Relaxed point defects in CoSi2 (Fm-3m)

Each is one defect in a periodic cell, named by the atoms that it adds and removes. Nearby atoms may have rearranged, and its site needn't be the most stable one. Unless it was free, the lattice is the bulk crystal's, which may come from another functional.

One interstitial Ne atom (Co27NeSi54), relaxed in r2SCAN with the lattice free:
82
Lattice="-7.9986 0 7.9987 0 7.9987 7.9987 -15.9973 -15.9974 -15.9973" pbc="T T T"
Co -16.003 -13.333 -13.322
Si -14.667 -12.009 -11.992
Co -18.669 -13.333 -10.656
Co -16.003 -10.689 -10.656
Si -17.339 -12.009 -9.32
Si -14.61 -9.393 -9.263
Si -11.994 -9.336 -9.32
Co -21.321 -13.317 -7.975
Co -18.684 -10.681 -7.975
Co -16.003 -8 -7.967
Co -10.671 -8 -7.99
Si -20.003 -11.999 -6.657
Si -12.004 -6.667 -6.657
Si -17.339 -9.336 -6.647
Si -14.667 -9.336 -6.647
Si -14.667 -6.664 -6.647
Co -21.321 -10.681 -5.339
Co -18.669 -8 -5.324
Co -13.337 -8 -5.324
Si -9.398 -6.607 -4.05
Si -19.993 -9.336 -3.993
Si -17.334 -9.331 -3.988
Si -17.334 -6.669 -3.988
Si -14.672 -6.669 -3.988
Si -12.013 -6.664 -3.993
Si -12.004 -4.001 -3.991
Co -21.312 -8 -2.657
Co -16.003 -8 -2.657
Co -13.337 -5.334 -2.657
Co -8.005 -5.311 -2.657
Co -10.671 -2.667 -2.657
Co -5.338 -2.667 -2.657
Si -19.993 -6.664 -1.322
Si -17.334 -6.669 -1.326
Si -14.672 -6.669 -1.326
Si -12.013 -6.664 -1.322
Si -14.667 -4.01 -1.322
Si -12.004 -4.001 -1.324
Si -9.34 -3.991 -1.322
Si -6.669 -3.991 -1.322
Si -9.336 -1.332 -1.326
Si -6.674 -1.332 -1.326
Si -4.015 -1.337 -1.322
Co -16.003 -5.334 0.009
Co -10.686 -5.319 0.024
Co -13.322 -2.683 0.024
Co -8.005 -2.667 0.009
Co -5.338 -0.001 0.009
Si -17.339 -6.664 1.333
Si -14.667 -6.664 1.333
Si -17.336 -4.001 1.342
Si -14.67 -4.001 1.342
Si -12.004 -4.001 1.342
Si -12.004 -1.335 1.342
Si -9.34 -1.337 1.333
Si -6.669 -1.337 1.333
Si -4.005 1.332 1.342
Si -1.342 1.334 1.351
Co -18.684 -5.319 2.66
Co -13.322 -5.319 2.66
Co -16.003 -2.667 2.675
Co -10.686 -2.683 2.66
Co -8.005 -0.001 2.652
Si -9.398 -1.394 3.948
Si -6.612 1.392 3.948
Si -17.339 -3.991 4.006
Si -14.667 -3.991 4.006
Si -14.672 -1.332 4.01
Si -12.013 -1.337 4.006
Si -3.996 1.334 4.006
Si -4.005 3.998 4.008
Si -1.342 3.989 4.006
Co -10.694 -0.001 5.341
Ne -8.005 -0.001 5.341
Si -9.398 1.392 6.734
Si -6.612 1.392 6.734
Si -4.005 3.998 6.675
Si -1.399 6.604 6.734
Si -9.338 3.998 9.341
Si -6.671 3.998 9.341
Si -4.005 6.664 9.341
Si -6.612 6.604 11.947
